Relaxed structures: P42/mnm SnO2(100) on P21 Te2O5(001)

5 cells of SnO2(100) on 3 of Te2O5(001), with [010] along [010]; the film is strained by +0.5% and −1.5% in the plane and +0.7% along its normal. The learned potential PET-MAD placed the film on the substrate, for up to three pairs of terminations. DFT then relaxed up to 6 Å on each side of the interface, with the rest of the substrate held and the rest of the film rigid, and the same atoms of each slab alone.

The strained slab of P42/mnm SnO2(100) alone (80 O and 40 Sn atoms), relaxed in r2SCAN+rVV10:
120
Lattice="4.6808 0 0 0 16.1119 0 0 0 32" pbc="T T F"
O 1.036 2.567 6.588
O 1.037 5.79 6.587
O 1.037 9.012 6.588
O 1.037 12.234 6.587
O 1.037 15.456 6.587
Sn 0.426 0.956 7.61
Sn 0.427 4.178 7.611
Sn 0.426 7.401 7.61
Sn 0.426 10.623 7.61
Sn 0.426 13.845 7.61
O 4.005 2.567 8.47
O 4.005 5.789 8.471
O 4.005 9.011 8.47
O 4.004 12.234 8.47
O 4.004 15.456 8.47
O 1.736 0.956 9.146
O 1.736 4.178 9.146
O 1.736 7.401 9.146
O 1.736 10.623 9.146
O 1.736 13.845 9.145
Sn 2.7 2.567 10.029
Sn 2.7 5.79 10.029
Sn 2.7 9.012 10.029
Sn 2.7 12.234 10.029
Sn 2.7 15.456 10.029
O 3.625 0.956 10.94
O 3.625 4.178 10.94
O 3.625 7.401 10.94
O 3.625 10.623 10.94
O 3.625 13.845 10.94
O 1.28 2.566 11.497
O 1.28 5.788 11.497
O 1.28 9.011 11.497
O 1.28 12.233 11.497
O 1.28 15.456 11.497
Sn 0.366 0.955 12.414
Sn 0.366 4.177 12.414
Sn 0.366 7.399 12.414
Sn 0.366 10.622 12.414
Sn 0.366 13.844 12.414
O 4.157 2.571 13.359
O 4.157 5.793 13.359
O 4.157 9.015 13.359
O 4.157 12.238 13.359
O 4.157 15.46 13.359
O 1.815 0.96 13.863
O 1.815 4.182 13.863
O 1.815 7.404 13.863
O 1.815 10.627 13.863
O 1.815 13.849 13.863
Sn 2.707 2.566 14.807
Sn 2.707 5.788 14.807
Sn 2.707 9.011 14.807
Sn 2.707 12.233 14.807
Sn 2.707 15.456 14.807
O 3.599 0.95 15.75
O 3.599 4.173 15.75
O 3.599 7.395 15.75
O 3.599 10.617 15.75
O 3.599 13.84 15.75
O 1.259 2.561 16.257
O 1.259 5.783 16.257
O 1.259 9.006 16.257
O 1.259 12.228 16.257
O 1.259 15.451 16.257
Sn 0.366 0.955 17.2
Sn 0.366 4.177 17.2
Sn 0.366 7.399 17.2
Sn 0.366 10.622 17.2
Sn 0.366 13.844 17.2
O 4.157 2.571 18.145
O 4.157 5.793 18.145
O 4.157 9.015 18.145
O 4.157 12.238 18.145
O 4.157 15.46 18.145
O 1.815 0.96 18.649
O 1.815 4.182 18.649
O 1.815 7.404 18.649
O 1.815 10.627 18.649
O 1.815 13.849 18.649
Sn 2.707 2.566 19.593
Sn 2.707 5.788 19.593
Sn 2.707 9.011 19.593
Sn 2.707 12.233 19.593
Sn 2.707 15.456 19.593
O 3.62 0.955 20.508
O 3.62 4.178 20.508
O 3.62 7.4 20.508
O 3.62 10.622 20.508
O 3.62 13.845 20.508
O 1.284 2.564 21.069
O 1.284 5.787 21.069
O 1.284 9.009 21.069
O 1.284 12.232 21.069
O 1.284 15.454 21.069
Sn 0.358 0.953 21.98
Sn 0.358 4.175 21.98
Sn 0.358 7.398 21.98
Sn 0.358 10.62 21.98
Sn 0.358 13.842 21.98
O 4.078 2.565 22.862
O 4.078 5.787 22.862
O 4.078 9.01 22.862
O 4.078 12.232 22.862
O 4.078 15.454 22.862
O 1.665 0.954 23.538
O 1.665 4.176 23.538
O 1.665 7.399 23.538
O 1.665 10.621 23.538
O 1.665 13.844 23.538
Sn 2.762 2.565 24.401
Sn 2.762 5.787 24.401
Sn 2.762 9.01 24.401
Sn 2.762 12.232 24.401
Sn 2.762 15.454 24.401
O 3.365 0.953 25.427
O 3.365 4.176 25.427
O 3.365 7.398 25.427
O 3.365 10.62 25.427
O 3.365 13.843 25.427
